Relaxed structures from a DFT study of the Σ29 (423)[11-2] symmetric tilt grain boundary in CsCl-type NiAl

They can include metastable forms and reference structures, such as a clean host or a free molecule. Learned potentials proposed many of the starting structures, and made any amorphous part.

One form of the boundary (46 Al and 46 Ni atoms), relaxed in r2SCAN:
92
Lattice="7.0148 0 0 1.1691 6.2959 0 0 0 25.0882" pbc="T T T"
Al 6.317 3.252 0.172
Ni 5.153 5.405 0.42
Al 2.834 1.301 0.632
Ni 1.686 3.467 0.866
Al 7.494 5.627 1.177
Ni 5.124 1.497 1.51
Al 4.006 3.684 1.742
Ni 2.856 5.838 1.91
Al 0.481 1.724 2.189
Ni 6.31 3.921 2.6
Al 5.151 6.069 2.843
Ni 2.852 1.987 3.089
Al 1.695 4.146 3.265
Ni 7.466 6.222 3.512
Al 5.122 2.177 3.901
Al 1.653 0.24 4.24
Ni 4.01 4.371 4.192
Ni 0.522 2.447 4.406
Ni 3.888 0.361 5.347
Al 6.277 4.411 5.335
Al 2.828 2.666 5.584
Ni 1.678 4.871 5.608
Al 6.363 0.699 5.67
Ni 0.604 2.635 6.783
Ni 4.14 4.518 6.838
Al 1.819 0.409 6.873
Al 5.277 2.421 7.305
Ni 6.617 0.234 7.867
Al 1.857 4.336 7.934
Ni 2.999 2.173 8.102
Al 5.373 6.255 8.163
Ni 6.51 4.15 8.638
Al 0.7 1.982 9.045
Ni 3.068 6.071 9.228
Al 4.192 3.903 9.394
Ni 5.311 1.697 9.674
Al 7.706 5.83 10.08
Ni 1.897 3.688 10.343
Al 3.033 1.512 10.53
Ni 5.336 5.624 10.694
Al 6.514 3.472 11.032
Ni 0.706 1.314 11.38
Al 3.046 5.436 11.631
Ni 4.193 3.25 11.84
Al 5.347 1.075 12.088
Ni 7.699 5.195 12.401
Al 1.867 3.044 12.716
Ni 3.031 0.891 12.964
Al 5.35 4.995 13.176
Ni 6.498 2.829 13.41
Al 0.69 0.668 13.721
Ni 3.059 4.799 14.054
Al 4.177 2.612 14.286
Ni 5.327 0.458 14.455
Al 7.703 4.572 14.733
Ni 1.874 2.374 15.144
Al 3.033 0.226 15.388
Ni 5.332 4.309 15.633
Al 6.489 2.15 15.809
Ni 0.718 0.074 16.056
Al 3.062 4.119 16.445
Ni 4.174 1.925 16.736
Al 6.531 6.056 16.784
Ni 7.661 3.849 16.951
Al 1.907 1.885 17.879
Ni 4.296 5.935 17.891
Al 5.356 3.629 18.128
Ni 6.506 1.425 18.152
Al 1.821 5.597 18.214
Ni 7.58 3.661 19.328
Ni 4.044 1.777 19.382
Al 6.365 5.887 19.418
Al 2.907 3.875 19.849
Ni 1.567 6.062 20.411
Al 6.327 1.96 20.478
Ni 5.184 4.123 20.646
Al 2.811 0.041 20.707
Ni 1.673 2.146 21.182
Al 7.484 4.314 21.59
Ni 5.116 0.225 21.772
Al 3.991 2.393 21.938
Ni 2.873 4.599 22.218
Al 0.478 0.465 22.625
Ni 6.287 2.608 22.887
Al 5.151 4.784 23.074
Ni 2.848 0.672 23.239
Al 1.67 2.824 23.576
Ni 7.478 4.982 23.924
Al 5.138 0.86 24.175
Ni 3.991 3.046 24.384
Al 2.837 5.221 24.632
Ni 0.485 1.1 24.945

One form of the boundary (90 Al and 90 Ni atoms), relaxed in r2SCAN:
180
Lattice="14.0295 0 0 1.1691 6.2959 0 0 0 24.57" pbc="T T T"
Al 3.554 2.116 0.13
Ni 9.445 4.315 0.2
Ni 2.378 4.277 0.417
Al 7.112 0.2 0.512
Al 0.1 0.176 0.556
Ni 12.98 2.365 0.665
Ni 5.925 2.373 0.825
Al 11.799 4.527 0.894
Al 4.714 4.528 1.194
Ni 9.433 0.426 1.285
Ni 2.367 0.37 1.564
Al 8.28 2.589 1.557
Al 1.234 2.54 1.691
Ni 14.136 4.732 1.827
Ni 7.13 4.764 1.849
Al 11.814 0.627 1.952
Al 4.745 0.589 2.117
Ni 10.601 2.77 2.243
Ni 3.508 2.738 2.54
Al 9.443 4.998 2.605
Ni 7.108 0.891 2.886
Al 2.387 4.924 2.862
Ni 14.145 0.786 3
Al 12.973 2.993 3.087
Al 5.922 3.077 3.157
Ni 11.857 5.167 3.162
Ni 4.73 5.208 3.585
Al 9.44 0.996 3.782
Ni 8.248 3.238 3.936
Al 2.409 0.984 4.13
Ni 11.833 1.259 4.237
Ni 1.194 3.186 4.171
Ni 4.831 1.335 4.318
Al 14.032 5.347 4.307
Al 7.119 5.421 4.265
Al 10.632 3.491 4.48
Al 3.523 3.446 4.926
Al 7.031 1.571 5.273
Al 14.016 1.375 5.373
Ni 2.316 5.487 5.428
Ni 12.837 3.568 5.473
Ni 5.87 3.699 5.475
Ni 11.679 5.846 5.465
Al 9.393 5.7 5.977
Al 4.571 1.612 6.561
Al 11.511 1.605 6.563
Al 1.052 3.58 6.692
Ni 10.538 3.791 6.69
Ni 13.928 5.75 6.731
Ni 6.959 5.785 6.656
Al 8.054 3.531 6.843
Ni 2.082 1.265 6.939
Al 4.489 5.332 7.009
Ni 9.192 1.361 7.237
Al 11.662 5.531 7.744
Ni 5.752 3.324 7.88
Ni 12.753 3.316 7.943
Al 6.919 1.124 8.054
Al 13.9 1.129 8.054
Ni 2.208 5.258 8.112
Al 3.344 3.072 8.384
Ni 9.252 5.234 8.402
Ni 4.539 0.847 8.762
Al 10.417 3.019 8.812
Ni 11.659 0.917 8.986
Al 6.907 5.044 9.056
Al 13.962 5.03 9.127
Ni 1.073 2.872 9.179
Ni 8.037 2.874 9.335
Al 2.205 0.671 9.437
Al 9.259 0.705 9.693
Ni 4.526 4.827 9.708
Al 5.711 2.619 10.13
Ni 11.633 4.83 10.055
Al 12.799 2.652 10.27
Ni 6.917 0.437 10.42
Ni 13.939 0.443 10.425
Al 2.23 4.571 10.554
Ni 3.358 2.383 10.785
Al 9.268 4.584 10.757
Ni 10.458 2.413 11.127
Al 4.551 0.224 11.15
Al 11.631 0.264 11.366
Ni 6.918 4.368 11.46
Ni 13.961 4.388 11.548
Al 1.068 2.198 11.68
Al 8.091 2.201 11.749
Ni 2.192 0.007 11.854
Ni 9.277 0.052 12.074
Al 4.559 4.154 12.145
Al 11.645 4.18 12.415
Ni 5.754 1.981 12.485
Ni 12.82 2.019 12.702
Al 8.087 6.096 12.797
Al 15.099 6.12 12.841
Ni 2.218 3.931 12.95
Ni 9.274 3.923 13.11
Al 3.399 1.769 13.179
Al 10.485 1.768 13.479
Ni 5.766 5.87 13.57
Al 6.918 3.707 13.842
Ni 12.831 5.926 13.849
Al 13.965 3.756 13.976
Ni 8.068 1.532 14.134
Ni 1.062 1.564 14.112
Al 3.385 5.669 14.237
Al 10.454 5.707 14.403
Ni 4.598 3.526 14.528
Ni 11.691 3.558 14.825
Al 5.756 1.298 14.89
Al 12.812 1.372 15.147
Ni 8.091 5.405 15.171
Ni 1.054 5.51 15.285
Ni 3.342 1.129 15.447
Al 9.277 3.218 15.442
Al 2.226 3.303 15.372
Ni 10.469 1.087 15.87
Al 5.759 5.3 16.067
Ni 6.951 3.058 16.221
Al 12.79 5.312 16.415
Al 8.08 0.875 16.55
Ni 14.005 3.11 16.456
Ni 3.366 5.037 16.522
Al 1.167 0.949 16.592
Ni 10.367 4.961 16.603
Al 4.567 2.805 16.765
Al 11.675 2.85 17.211
Al 8.168 4.725 17.558
Ni 3.519 0.45 17.75
Ni 12.883 0.809 17.713
Al 1.183 4.921 17.658
Ni 9.329 2.596 17.76
Ni 2.361 2.728 17.758
Al 5.806 0.596 18.262
Al 3.688 4.691 18.848
Al 10.628 4.684 18.846
Ni 8.24 0.511 18.941
Ni 1.271 0.546 19.017
Ni 4.661 2.505 18.975
Al 14.147 2.716 18.977
Al 7.145 2.765 19.128
Ni 13.117 5.031 19.224
Al 10.71 0.964 19.294
Ni 6.006 4.935 19.522
Al 3.537 0.765 20.029
Ni 2.446 2.98 20.228
Ni 9.446 2.972 20.165
Al 1.299 5.167 20.339
Al 8.28 5.172 20.339
Ni 12.99 1.038 20.397
Ni 5.947 1.062 20.687
Al 11.854 3.224 20.669
Ni 10.66 5.449 21.047
Al 4.781 3.277 21.097
Al 8.292 1.252 21.341
Ni 3.539 5.379 21.271
Al 1.237 1.266 21.412
Ni 14.126 3.424 21.464
Ni 7.162 3.422 21.62
Al 12.993 5.625 21.722
Ni 10.673 1.469 21.993
Al 5.94 5.591 21.978
Ni 3.565 1.466 22.34
Al 9.487 3.677 22.415
Al 2.399 3.644 22.555
Ni 1.26 5.853 22.71
Ni 8.282 5.859 22.705
Al 12.968 1.724 22.839
Al 5.931 1.712 23.042
Ni 11.84 3.913 23.07
Ni 4.741 3.883 23.412
Al 10.648 6.072 23.435
Ni 8.281 1.928 23.745
Al 3.567 6.032 23.651
Ni 1.237 1.908 23.833
Al 7.107 4.095 24.034
Al 14.131 4.097 23.965
Ni 13.007 6.289 24.139
Al 10.64 2.142 24.43
Ni 5.922 6.244 24.359

One form of the boundary (46 Al and 46 Ni atoms), relaxed in r2SCAN:
92
Lattice="7.0148 0 0 1.1691 6.2959 0 0 0 25.1929" pbc="T T T"
Al 0.134 0.515 0.15
Ni 6.031 2.698 0.409
Al 4.851 4.873 0.57
Ni 2.457 0.751 0.909
Al 1.323 2.921 1.268
Al 4.828 0.979 1.642
Ni 7.193 5.077 1.581
Ni 3.678 3.163 1.934
Al 2.472 5.321 2.358
Ni 7.116 1.154 2.534
Al 6.036 3.344 2.826
Ni 4.87 5.551 2.818
Al 2.49 1.341 3.31
Ni 1.327 3.596 3.728
Ni 4.812 1.619 3.981
Al 6.94 5.645 4.102
Al 3.835 3.869 4.265
Al 7.231 1.577 4.921
Ni 4.546 6.043 5.174
Ni 5.96 3.585 5.364
Ni 2.586 2.302 5.469
Al 2.22 5.28 5.754
Al 4.688 1.416 6.342
Ni 6.928 5.46 6.628
Al 0.916 3.193 6.906
Ni 2.133 0.765 7.178
Al 4.59 4.968 7.281
Ni 5.726 2.932 7.88
Al 6.88 0.776 7.97
Ni 2.169 4.892 8.205
Al 3.302 2.695 8.326
Ni 4.54 0.555 8.691
Al 6.869 4.703 9.041
Ni 1.022 2.509 9.259
Al 2.193 0.309 9.517
Ni 4.503 4.429 9.727
Al 5.694 2.268 10.138
Ni 6.875 0.104 10.374
Al 2.177 4.22 10.592
Ni 3.318 2.056 10.776
Al 5.691 6.192 11.111
Ni 6.865 4.032 11.465
Al 1.018 1.847 11.689
Ni 3.356 5.948 11.852
Al 4.515 3.796 12.158
Ni 5.718 1.639 12.521
Al 8.05 5.781 12.747
Ni 2.153 3.598 13.005
Al 3.333 1.423 13.166
Ni 5.727 5.545 13.506
Al 6.861 3.374 13.864
Ni 0.991 1.219 14.177
Al 3.356 5.317 14.239
Ni 4.506 3.133 14.531
Al 5.712 0.975 14.954
Ni 1.068 5.142 15.131
Ni 3.314 0.745 15.415
Al 2.148 2.952 15.423
Al 5.694 4.955 15.907
Ni 6.857 2.7 16.325
Ni 3.372 4.677 16.577
Al 1.244 0.651 16.698
Al 4.349 2.427 16.862
Al 0.953 4.719 17.518
Ni 3.638 0.253 17.771
Ni 2.224 2.711 17.96
Ni 5.598 3.994 18.066
Al 5.964 1.015 18.351
Al 3.496 4.879 18.938
Ni 1.256 0.836 19.224
Al 7.268 3.103 19.502
Ni 6.051 5.531 19.774
Al 3.594 1.328 19.878
Ni 2.458 3.364 20.476
Al 1.304 5.52 20.566
Ni 6.015 1.404 20.801
Al 4.882 3.601 20.923
Ni 3.644 5.741 21.288
Al 1.315 1.592 21.637
Ni 7.162 3.787 21.856
Al 5.991 5.986 22.113
Ni 3.681 1.867 22.324
Al 2.49 4.028 22.734
Ni 1.309 6.192 22.97
Al 6.007 2.076 23.189
Ni 4.866 4.24 23.372
Al 2.492 0.104 23.708
Ni 1.319 2.264 24.061
Al 7.166 4.449 24.286
Ni 4.827 0.348 24.448
Al 3.669 2.5 24.754
Ni 2.465 4.657 25.118

One form of the boundary (46 Al and 46 Ni atoms), relaxed in r2SCAN:
92
Lattice="7.0148 0 0 1.1691 6.2959 0 0 0 25.1897" pbc="T T T"
Al 3.549 0.208 0.173
Ni 2.409 2.389 0.421
Al 1.209 4.551 0.706
Ni 5.851 0.429 1.069
Al 4.707 2.595 1.275
Ni 3.584 4.79 1.563
Al 1.23 0.659 1.7
Ni 7.005 2.783 2.062
Al 5.881 4.997 2.378
Ni 3.557 0.868 2.587
Al 2.396 3.055 2.825
Ni 1.297 5.219 2.972
Al 5.885 1.003 3.573
Ni 4.693 3.223 3.678
Ni 1.267 1.312 3.985
Al 3.535 5.408 4.055
Al 7.102 3.529 4.301
Al 3.479 1.517 4.987
Ni 2.368 3.614 5.286
Ni 1.173 5.876 5.287
Al 5.906 5.714 5.867
Al 1.072 1.587 6.369
Ni 7.066 3.765 6.525
Ni 3.499 5.694 6.542
Al 4.582 3.457 6.677
Ni 5.796 1.328 7.154
Al 1.212 5.483 7.572
Ni 2.291 3.268 7.814
Al 3.478 1.077 7.906
Ni 5.791 5.185 8.267
Al 6.968 2.986 8.661
Ni 1.207 0.883 8.803
Al 3.49 4.988 9.031
Ni 4.597 2.806 9.217
Al 5.809 0.653 9.562
Ni 1.155 4.779 9.898
Al 2.316 2.601 10.161
Ni 3.477 0.412 10.335
Al 5.796 4.542 10.645
Ni 6.966 2.37 10.973
Al 1.151 0.223 11.217
Ni 3.471 4.349 11.461
Al 4.624 2.16 11.698
Ni 5.806 0.003 11.93
Al 1.14 4.134 12.269
Ni 2.322 1.97 12.576
Al 4.635 6.087 12.768
Ni 5.775 3.907 13.015
Al 6.974 1.745 13.301
Ni 2.333 5.867 13.664
Al 3.477 3.701 13.87
Ni 4.6 1.506 14.158
Al 6.954 5.637 14.295
Ni 1.179 3.513 14.657
Al 2.303 1.299 14.973
Ni 4.627 5.427 15.182
Al 5.788 3.241 15.42
Ni 6.887 1.077 15.567
Al 2.299 5.293 16.168
Ni 3.491 3.073 16.273
Al 4.649 0.888 16.65
Ni 6.917 4.984 16.58
Al 1.081 2.767 16.896
Al 4.704 4.779 17.582
Ni 7.01 0.42 17.882
Ni 5.816 2.682 17.881
Al 2.277 0.582 18.462
Al 7.111 4.709 18.963
Ni 4.685 0.602 19.137
Ni 1.118 2.531 19.12
Al 3.602 2.839 19.272
Ni 2.388 4.968 19.749
Al 6.972 0.813 20.167
Ni 5.893 3.028 20.408
Al 4.705 5.219 20.501
Ni 2.393 1.111 20.862
Al 1.216 3.31 21.256
Ni 6.977 5.413 21.398
Al 4.694 1.308 21.626
Ni 3.586 3.49 21.812
Al 2.375 5.643 22.157
Ni 7.029 1.517 22.493
Al 5.868 3.695 22.756
Ni 4.707 5.884 22.93
Al 2.387 1.754 23.24
Ni 1.218 3.926 23.568
Al 7.033 6.073 23.812
Ni 4.713 1.947 24.056
Al 3.56 4.136 24.293
Ni 2.378 6.293 24.525
Al 7.044 2.161 24.864
Ni 5.862 4.326 25.171

The cleaved cell (46 Al and 46 Ni atoms), relaxed in r2SCAN:
92
Lattice="7.0148 0 0 1.1691 6.2959 0 0 0 38.0882" pbc="T T F"
Ni 0.692 2.45 6.99
Al 1.859 0.402 7.056
Al 5.367 2.371 7.464
Ni 4.149 4.504 7.456
Ni 6.58 0.261 7.9
Al 1.824 4.338 7.955
Ni 3.043 2.198 8.309
Al 5.385 6.295 8.45
Ni 6.532 4.152 8.772
Al 0.699 1.949 9.195
Ni 3.054 6.052 9.426
Al 4.201 3.885 9.687
Ni 5.33 1.72 9.895
Al 7.702 5.848 10.167
Ni 1.862 3.704 10.456
Al 3.018 1.516 10.701
Ni 5.35 5.642 10.928
Al 6.521 3.475 11.203
Ni 0.684 1.292 11.528
Al 3.03 5.426 11.806
Ni 4.186 3.237 12.055
Al 5.353 1.077 12.274
Ni 7.682 5.197 12.541
Al 1.855 3.039 12.861
Ni 3.032 0.882 13.131
Al 5.35 4.988 13.366
Ni 6.508 2.821 13.595
Al 0.691 0.658 13.882
Ni 3.06 4.79 14.218
Al 4.173 2.602 14.473
Ni 5.335 0.454 14.639
Al 7.704 4.57 14.894
Ni 1.864 2.371 15.306
Al 3.027 0.223 15.563
Ni 5.333 4.309 15.811
Al 6.488 2.149 15.986
Ni 0.703 0.063 16.213
Al 3.059 4.115 16.614
Ni 4.169 1.923 16.913
Al 6.529 6.052 16.961
Ni 7.665 3.848 17.12
Al 1.911 1.885 18.063
Ni 4.298 5.933 18.072
Ni 6.511 1.428 18.322
Al 5.355 3.629 18.301
Al 1.823 5.6 18.381
Ni 7.583 3.671 19.497
Ni 4.042 1.787 19.568
Al 6.369 5.896 19.59
Al 2.906 3.885 20.029
Al 6.329 1.969 20.645
Ni 1.575 6.075 20.58
Ni 5.187 4.132 20.81
Al 2.814 0.047 20.885
Ni 1.672 2.15 21.362
Al 7.49 4.327 21.758
Ni 5.118 0.238 21.936
Al 3.992 2.404 22.113
Ni 2.871 4.611 22.401
Al 0.479 0.475 22.803
Ni 6.297 2.621 23.05
Al 5.154 4.797 23.234
Ni 2.848 0.678 23.422
Al 1.669 2.835 23.752
Ni 7.488 4.995 24.097
Al 5.14 0.877 24.332
Ni 3.99 3.068 24.551
Al 2.827 5.233 24.829
Ni 0.472 1.106 25.14
Al 6.313 3.27 25.414
Ni 5.146 5.432 25.652
Al 2.824 1.317 25.875
Ni 1.657 3.465 26.14
Al 7.489 5.651 26.44
Ni 5.135 1.536 26.736
Al 3.98 3.71 26.984
Ni 2.819 5.902 27.235
Al 0.479 1.763 27.524
Ni 6.302 3.926 27.82
Al 5.157 6.091 28.021
Ni 2.825 1.964 28.281
Al 1.658 4.139 28.501
Ni 6.345 0.014 28.774
Al 5.157 2.219 29.183
Ni 3.982 4.401 29.376
Al 1.661 0.227 29.753
Ni 0.508 2.411 29.873
Ni 4.018 0.447 30.29
Al 6.289 4.541 30.261
Al 2.847 2.605 30.672
Ni 1.604 4.704 30.738
Al 6.297 0.623 31.099
